Relaxed surfaces of BiRh3S6 (P-31c)

Miller indices refer to the conventional cell with roughly a = 6.2 Å, c = 12.5 Å. A slab's termination, or an adsorbate's site, needn't be the most stable one. Unless it was free, the lattice is the bulk crystal's, which may come from another functional.

A (0001) slab (4 Bi, 12 Rh and 24 S atoms), relaxed in r2SCAN:
40
Lattice="6.1572 0 0 0 10.6647 0 0 0 27.3041" pbc="T T F"
Bi 3.033 8.891 7.641
S 5.187 1.82 9.225
S 2.049 3.592 9.224
S 5.125 5.253 9.21
S 2.089 7.082 9.225
S 5.131 8.92 9.18
S 2.038 10.654 9.251
Rh 6.115 7.071 10.326
Rh 6.103 0.044 10.448
Rh 3.127 1.808 10.364
Rh 0.025 3.56 10.478
Rh 3.133 5.297 10.461
Rh 3.093 8.881 10.567
S 1.048 1.751 11.639
S 4.063 3.528 11.64
S 1.014 5.4 11.627
S 4.126 0.031 11.683
S 4.182 7.088 11.667
S 1.008 8.863 11.671
Bi 0.104 7.118 13.625
Bi 2.975 1.786 13.679
S 5.054 1.756 15.637
S 2.071 3.531 15.633
S 5.11 5.363 15.621
S 2.065 0.068 15.677
S 2.031 7.083 15.665
S 5.173 8.861 15.664
Rh 6.142 3.548 16.737
Rh 3.054 8.892 16.826
Rh 6.103 10.629 16.843
Rh 3.133 5.376 16.857
Rh 6.109 7.141 16.94
Rh 3.121 1.739 16.978
S 0.99 1.75 18.079
S 4.105 3.587 18.124
S 1.04 5.322 18.053
S 4.049 7.152 18.079
S 1.03 8.924 18.08
S 4.111 10.586 18.094
Bi 0.045 3.558 19.663

A (0001) slab (2 Bi, 6 Rh and 12 S atoms), relaxed in r2SCAN with the first 7 atoms held:
20
Lattice="6.1572 0 0 -3.0786 5.3323 0 0 0 25.3001" pbc="T T F"
Bi 0 3.555 11.648
S -0.97 1.804 13.652
S 2.001 3.59 13.652
S -1.031 5.271 13.652
Rh 3.079 1.777 14.759
Rh 0 0 14.859
Rh 0 3.555 14.959
S 2.027 0.043 7.39
S 5.107 1.734 7.39
S 2.102 3.556 7.39
Rh 0 3.555 8.454
Rh 0 0 8.594
Rh 3.079 1.777 8.591
S 1.016 1.796 9.816
S -2.031 3.555 9.816
S 1.015 5.314 9.816
S 4.126 0.015 16.117
S 1.029 1.751 16.117
S 4.081 3.566 16.117
Bi 3.079 1.777 17.748
